Relaxed structures: Tl3Lu on amorphous HfO2

The learned potential PET-MAD made the oxide and the electrode by melting and quenching. DFT then relaxed the atoms toward forces of 0.1 eV/Å.

A periodic stack of oxide and electrode (Hf42Lu11O84Tl31), relaxed in r2SCAN:
168
Lattice="10.5 0 0 0 10.5 0 0 0 26.342" pbc="T T T"
O 7.25 1.406 0.139
O 6.652 5.339 0.068
O 10.108 0.71 0.224
Hf 3.157 2.456 0.291
O 4.213 4.254 0.264
O 4.635 8.949 0.416
Hf 5.664 0.226 0.55
O 8.802 3.907 0.695
Hf 6.285 7.341 0.726
Hf 6.783 3.341 0.823
O 10.461 5.905 0.912
O 7.268 9.343 1.003
O 4.333 6.745 1.306
O 9.971 8.723 1.329
O 5.045 2.103 1.45
Hf 0.251 3.982 1.585
O 8.084 6.827 1.554
O 2.271 1.202 1.668
O 1.949 8.924 1.91
Hf 0.488 10.478 1.932
O 2.326 3.738 2.049
Hf 0.652 7.207 2.268
O 5.966 4.601 2.372
Hf 3.978 5.04 2.431
Hf 3.918 8.52 2.427
O 5.066 10.342 2.506
O 0.015 2.287 2.732
Hf 8.226 8.602 2.699
O 9.069 0.014 2.837
O 7.253 2.59 2.838
O 6.066 7.901 2.777
O 2.551 6.753 3.122
O 0.369 5.178 3.279
Hf 5.37 1.557 3.503
Hf 2.215 2.03 3.659
O 4.012 3.237 3.85
O 9.854 7.737 3.754
Hf 8.797 1.694 3.912
O 1.101 0.222 3.954
Hf 7.135 4.493 4.051
O 4.714 5.839 4.28
O 4.079 8.558 4.417
O 3.74 0.856 4.529
O 7.555 6.358 4.475
O 8.947 3.677 4.592
O 7.583 8.948 4.638
O 6.863 1.005 4.772
Hf 5.896 7.628 4.954
Hf 0.315 4.472 5.156
Hf 2.846 7.101 5.209
O 1.287 2.692 5.33
O 2.315 5.165 5.521
O 9.33 0.833 5.626
O 6.163 3.896 5.579
O 1.358 8.277 5.619
Hf 8.974 7.357 5.678
Hf 0.579 10.097 5.813
Hf 4.252 4.328 5.891
O 10.03 5.855 6.269
Hf 7.655 10.216 6.31
Hf 4.122 0.48 6.542
O 4.478 6.999 6.473
O 5.616 9.579 6.503
O 3.877 2.484 6.585
O 9.437 9.074 6.597
O 7.185 7.565 6.714
O 2.138 0.321 6.801
Lu 1.981 2.349 7.719
Tl 6.852 2.02 8.202
Lu 5.61 7.899 8.159
Tl 9.833 3.629 8.533
Tl 3.862 4.924 8.813
Tl 7.217 5.217 8.968
Tl 10.005 0.46 9.217
Tl 4.112 0.567 9.596
Tl 2.883 7.853 9.697
Tl 7.337 9.796 10.086
Tl 0.021 7.987 10.353
Tl 1.728 3.631 10.626
Tl 5.594 3.076 10.715
Tl 8.618 2.303 11.308
Tl 9.664 5.318 11.351
Tl 1.619 10.423 11.619
Tl 7.001 6.847 11.666
Lu 4.058 5.687 11.756
Lu 4.907 9.193 11.841
Lu 3.676 2.03 12.697
Lu 9.057 9.416 12.722
Tl 2.034 7.569 13.143
Tl 6.631 0.778 13.442
Lu 7.045 4.141 13.351
Lu 1.301 4.568 13.654
Tl 0.22 1.712 13.883
Tl 9.413 6.66 14.377
Tl 6.13 7.84 14.595
Tl 3.623 9.901 14.628
Tl 4.382 5.011 14.826
Tl 0.545 9.344 15.469
Tl 2.828 2.538 15.618
Tl 9.064 3.812 15.595
Lu 8.524 0.644 15.82
Tl 5.903 2.53 16
Tl 1.215 5.417 16.733
Tl 3.696 7.58 16.816
Tl 8.22 8.202 16.888
Lu 6.768 5.39 17.101
Tl 0.232 2.2 17.393
Tl 5.737 10.165 17.351
Lu 2.696 0.255 17.546
O 7.175 5.247 19.23
O 0.109 6.958 19.278
O 2.995 1.258 19.407
Hf 8.669 6.697 19.786
Hf 1.556 2.631 20.011
O 7.914 8.433 19.952
O 5.854 0.114 20.224
O 2.079 4.508 20.219
O 10.31 2.418 20.741
O 4.886 3.363 20.75
Hf 1.239 6.345 20.782
Hf 4.438 1.286 20.858
Hf 6.508 4.557 21.071
O 3.322 6.565 21.152
O 9.838 5.864 21.333
Hf 7.226 9.656 21.323
O 9.286 10.345 21.407
O 7.433 6.242 21.731
O 3.31 10.199 21.745
O 2.663 2.412 21.875
O 7.982 3.53 21.87
O 1.276 8.124 21.975
Hf 3.339 4.422 22.062
Hf 9.185 1.722 22.19
O 7.242 1.029 22.309
Hf 3.482 8.214 22.301
O 5.612 8.434 22.332
O 5.262 5.046 22.72
O 1.452 5.133 22.65
Hf 10.337 9.289 22.818
O 4.845 1.436 22.95
Hf 9.18 4.923 22.941
O 8.334 8.549 22.866
O 0.649 0.684 23.201
Hf 6.925 7.347 23.523
Hf 3.05 0.775 23.555
O 9.949 3.16 23.585
O 3.117 6.762 23.793
Hf 6.512 1.329 24.194
O 3.332 4.066 24.175
O 7.668 5.485 24.151
O 3.125 9.325 24.169
O 8.762 0.951 24.313
O 10.166 5.726 24.581
Hf 1.665 5.306 24.686
O 10.166 9.05 24.738
Hf 5.222 4.83 24.807
O 6.6 9.982 24.923
Hf 0.122 1.809 24.956
O 6.346 3.22 24.985
O 5.339 6.98 25.038
O 2.07 1.457 25.18
O 4.477 1.159 25.466
O 7.856 7.69 25.453
Hf 3.47 7.816 25.477
Hf 8.62 9.803 25.736
O 1.09 3.574 26.013
Hf 8.724 5.884 26.118
O 2.067 6.644 26.124

A periodic stack of oxide and electrode (Hf42Lu11O84Tl31), relaxed in r2SCAN:
168
Lattice="10.5 0 0 0 10.5 0 0 0 26.3926" pbc="T T T"
O 2.997 4.266 0.009
Hf 0.93 3.679 0.244
O 4.74 9.094 0.247
O 5.543 3.567 0.309
O 7.672 5.445 0.37
O 9.488 7.269 0.411
O 7.334 8.779 0.457
Hf 1.242 0.002 0.59
O 9.583 10.321 0.689
Hf 4.524 5.315 0.866
O 3.127 6.926 0.88
Hf 1.002 6.874 1.016
Hf 7.939 3.527 1.149
O 5.536 1.008 1.32
Hf 3.873 2.395 1.329
Hf 7.641 7.112 1.453
O 1.937 2.774 1.882
O 9.792 2.873 1.853
O 0.729 5.088 1.89
O 5.624 6.818 2.047
O 2.445 9.369 1.958
Hf 4.173 8.425 2.171
O 0.783 0.407 2.541
O 4.225 4.22 2.458
Hf 9.308 0.757 2.68
O 7.617 2.122 2.692
O 0.339 7.744 2.731
O 7.3 4.683 2.86
O 4.094 1.807 3.232
O 7.705 10.134 3.204
O 8.172 7.254 3.339
Hf 6.008 0.979 3.362
O 4.972 9.711 3.361
Hf 0.774 3.482 3.464
Hf 1.377 9.268 3.784
O 3.294 7.852 3.92
O 9.759 2.103 4.311
O 9.799 4.676 4.337
O 2.138 4.864 4.296
Hf 6.356 6.082 4.275
Hf 3.818 3.534 4.421
Hf 9.963 6.67 4.358
Hf 8.034 3.474 4.523
O 9.93 10.008 4.477
O 5.994 2.716 4.641
O 2.019 2.452 4.804
O 4.577 5.439 4.914
Hf 7.887 9.041 5.036
O 6.151 7.937 5.082
O 2.585 10.188 5.12
O 1.088 7.563 5.153
O 6.227 0.123 5.305
Hf 2.809 6.515 5.435
Hf 4.47 9.271 5.449
O 7.361 5.053 5.514
O 8.925 7.485 5.732
Hf 9.559 0.937 6.079
O 7.964 2.256 6.217
O 4.118 2.773 6.331
Hf 2.564 1.334 6.428
Hf 5.858 1.735 6.552
O 3.788 7.805 6.561
O 8.38 10.027 6.663
O 4.345 0.297 6.883
O 0.715 1.007 7.041
Tl 1.358 5.389 8.028
Tl 8.809 6.375 8.44
Tl 1.911 2.644 9.334
Tl 5.068 7.798 9.386
Tl 0.599 8.72 9.417
Tl 6.639 2.226 9.5
Tl 3.218 0.036 9.766
Tl 3.928 4.986 9.896
Tl 9.474 3.582 10.172
Tl 0.86 6.117 11.016
Tl 6.632 4.991 11.069
Tl 8.28 8.103 11.105
Tl 10.262 0.656 11.235
Tl 5.988 10.146 11.247
Tl 3.082 8.291 12.041
Tl 4.463 2.466 12.152
Lu 1.359 3.344 12.404
Lu 7.722 2.049 12.458
Lu 8.981 5.405 12.948
Lu 0.121 8.512 13.227
Tl 3.537 5.464 13.289
Lu 5.985 7.646 13.294
Tl 2.047 0.478 13.626
Tl 6.394 4.332 14.271
Tl 5.09 0.055 14.359
Tl 10.206 2.261 14.747
Tl 8.186 10.23 14.705
Tl 0.807 5.94 14.924
Lu 3.112 2.932 15.275
Lu 3.034 8.274 15.256
Tl 8.213 7.208 15.45
Tl 4.711 5.89 16.188
Tl 0.37 9.74 16.227
Lu 8.737 4.388 16.279
Tl 6.455 2.028 16.449
Tl 6.039 9.124 17.045
Tl 3.253 0.459 17.128
Tl 1.106 4.081 17.564
Lu 4.199 3.65 18.326
Tl 7.138 6.095 18.284
Lu 4.035 7.425 18.758
Lu 8.309 3.027 19.363
O 2.014 7.289 19.409
O 9.522 9.237 19.419
O 1.618 0.071 19.888
O 3.717 5.179 19.88
Hf 7.644 9.485 19.91
O 7.519 1.11 20.031
O 4.255 2.217 20.018
Hf 1.629 5.422 20.242
Hf 0.798 8.778 20.2
O 1.489 3.169 20.686
O 6.624 3.657 20.748
Hf 2.501 1.482 20.849
Hf 5.5 5.593 20.839
O 10.465 6.522 20.815
O 4.769 7.531 20.858
O 5.747 10.041 20.943
Hf 5.811 1.559 21.142
O 9.378 3.541 21.109
O 7.83 8.356 21.479
O 2.404 8.865 21.815
O 10.403 8.836 22.022
O 7.224 5.881 22.101
Hf 4.356 9.109 22.117
Hf 9.191 7.122 22.206
O 4.038 0.836 22.263
O 1.834 4.987 22.328
Hf 0.528 3.354 22.544
Hf 7.922 3.854 22.463
O 1.612 1.542 22.732
O 4.643 5.409 22.728
O 6.632 2.262 22.904
O 9.496 5.119 23.237
O 9.32 2.455 23.446
Hf 1.185 8.777 23.578
Hf 6.114 6.409 23.846
O 5.104 8.223 23.775
Hf 2.907 5.01 24.032
O 2.416 7.048 24.048
O 4.086 3.18 24.108
O 10.1 7.539 24.128
Hf 3.097 1.363 24.214
O 2.979 9.754 24.209
O 7.031 4.514 24.329
O 1.501 3.514 24.417
O 7.793 7.216 24.601
O 10.454 10.163 24.588
O 5.139 0.924 24.85
Hf 5.941 2.829 24.774
O 7.854 10.337 24.824
Hf 9.29 1.421 25.102
Hf 9.216 5.67 25.198
O 4.688 6.158 25.314
Hf 3.568 8.062 25.359
Hf 9.039 8.857 25.473
O 0.692 5.634 25.775
O 9.368 3.741 25.915
O 0.513 1.725 26.07
O 7.487 1.964 26.091
O 1.489 8.603 26.057
Hf 6.253 10.447 26.194
O 2.92 1.138 26.31

A periodic stack of oxide and electrode (Hf42Lu11O84Tl31), relaxed in r2SCAN:
168
Lattice="10.5 0 0 0 10.5 0 0 0 26.3571" pbc="T T T"
Hf 0.692 6.51 0.023
Hf 5.704 1.562 0.05
Hf 3.17 8.978 0.102
Hf 8.482 4.512 0.2
Hf 8.359 9.32 0.32
O 1.922 0.169 0.504
Hf 5.672 6.607 0.657
O 9.844 8.033 0.744
O 4.484 0.13 0.963
O 7.208 0.543 1.11
O 2.282 5.433 1.151
O 10.243 5.098 1.296
O 6.777 8.443 1.349
O 5.624 2.797 1.543
O 7.326 5.709 1.491
O 1.691 7.855 1.47
O 0.1 1.998 1.648
O 3.019 2.772 1.613
O 4.184 7.998 1.597
O 8.325 3.405 1.981
Hf 1.106 3.773 2.067
O 9.247 10.03 2.171
Hf 2.723 0.794 2.319
O 4.771 5.71 2.306
Hf 8.627 1.497 2.511
Hf 5.959 9.911 2.482
Hf 10.472 8.434 2.711
Hf 4.574 3.77 2.833
Hf 2.975 6.754 2.757
O 1.373 9.975 3.097
O 4.152 10.345 3.443
O 6.897 1.042 3.505
Hf 7.81 5.283 3.454
O 8.993 7.088 3.454
O 2.606 4.594 3.621
O 1.719 1.887 3.777
O 1.311 7.125 3.988
O 6.116 4.184 4.199
O 4.176 2.578 4.415
O 4.078 7.582 4.405
O 6.444 9.244 4.354
O 9.305 1.343 4.534
O 9.089 4.266 4.499
O 9.926 9.24 4.713
Hf 0.812 0.239 4.908
O 7.012 6.499 5.008
Hf 2.32 3.169 5.294
Hf 8.552 7.851 5.342
Hf 4.364 9.565 5.322
Hf 7.398 0.41 5.371
O 2.495 10.028 5.704
Hf 5.122 6.503 5.775
Hf 5.555 2.972 5.872
Hf 9.583 3.034 5.911
Hf 1.185 6.366 5.851
O 5.493 0.689 6.046
O 0.804 4.42 5.958
O 0.815 1.924 6.12
O 7.519 2.349 6.144
O 3.167 5.819 6.327
O 9.837 6.857 6.35
O 7.803 9.331 6.631
O 3.622 2.996 6.839
O 5.201 8.196 6.788
O 5.542 4.769 6.877
Lu 3.748 4.722 8.098
Tl 1.58 8.068 8.437
Lu 6.539 8.972 8.386
Tl 8.865 3.322 8.932
Tl 2.23 0.687 8.977
Tl 9.585 10.022 9.205
Tl 4.768 6.541 10.449
Tl 8.11 7.366 10.638
Tl 6.948 0.894 10.699
Tl 3.261 3.337 10.747
Tl 4.558 9.498 10.738
Tl 1.47 5.68 10.878
Tl 6.662 3.906 10.999
Tl 10.284 1.805 11.323
Tl 1.273 8.678 11.408
Tl 9.369 4.9 12.021
Tl 2.612 0.785 12.261
Tl 9.012 9.651 12.494
Lu 5.077 2.31 13.123
Lu 6.552 6.34 13.122
Tl 3.577 5.392 13.401
Tl 6.248 9.765 13.609
Lu 1.255 3.311 13.73
Lu 3.417 8.556 13.724
Lu 8.42 2.014 13.918
Lu 0.188 7.337 14.134
Tl 0.689 0.27 14.639
Tl 6.23 4.108 15.268
Tl 9.513 4.774 15.32
Tl 7.982 7.74 15.431
Tl 3.253 2.305 15.771
Tl 4.956 7.173 16.133
Tl 6.138 1.051 16.164
Tl 2.166 5.321 16.325
Tl 1.937 8.477 16.515
Tl 8.953 2.35 17.004
Tl 9.631 9.975 17.367
Tl 7.271 5.293 17.692
Lu 9.994 6.958 17.679
Tl 6.833 8.837 18.102
Lu 3.964 10.117 18.214
Lu 4.765 3.28 18.476
O 2.116 0.274 19.125
O 4.598 1.376 19.553
O 0.296 7.193 19.637
Hf 9.291 3.012 19.855
O 3.024 3.525 19.881
O 3.551 8.728 19.921
Hf 1.439 8.989 19.996
O 0.378 1.964 20.419
O 7.822 1.972 20.431
Hf 2.6 1.629 20.523
O 8.959 4.919 20.543
O 7.09 7.41 20.513
O 5.54 3.754 20.63
Hf 6.89 5.419 20.742
O 10.058 9.753 20.795
O 4.773 6.238 20.955
Hf 5.182 8.254 20.998
Hf 5.992 1.69 21.24
O 6.293 10.116 21.29
Hf 3.573 4.73 21.418
Hf 0.038 6.319 21.483
Hf 8.192 9.134 21.465
O 1.974 10.327 21.651
O 1.555 5.001 21.925
O 1.445 7.789 21.908
O 4.106 1.491 22.098
Hf 0.08 0.768 22.157
O 9.219 7.619 22.367
O 1.766 2.377 22.453
O 4.177 8.561 22.75
O 8.674 0.105 22.839
O 6.909 5.285 22.796
O 6.734 8.094 22.823
O 9.681 2.432 22.955
O 6.625 2.483 23.055
O 9.736 5.279 23.102
O 4.1 4.278 23.218
Hf 2.265 8.943 23.321
Hf 0.585 3.885 23.547
Hf 3.076 1.461 23.814
Hf 8.158 6.621 23.894
O 1.164 0.217 23.964
Hf 8.2 1.695 24.208
Hf 5.746 9.096 24.208
Hf 5.817 4.171 24.279
O 3.677 10.139 24.61
O 6.523 0.362 24.834
O 1.782 2.59 24.959
O 1.503 5.128 24.977
O 4.342 2.479 25.139
O 1.903 8.005 25.127
O 7.635 8.294 25.095
O 6.967 5.585 25.316
O 9.662 3.087 25.356
O 9.425 6.079 25.456
O 7.088 2.981 25.569
O 4.868 7.978 25.575
O 9.243 0.464 25.654
O 4.636 5.063 25.934
Hf 2.851 4.019 26.05
Hf 0.452 1.472 26.082
